Relaxed crystal structures

TiBe (Pm-3m), relaxed in PBEsol:
{"group": "Pm-3m", "cell": {"a": 2.906}, "sites": [["Ti", "1a", 0, 0, 0], ["Be", "1b", 0.5, 0.5, 0.5]]}
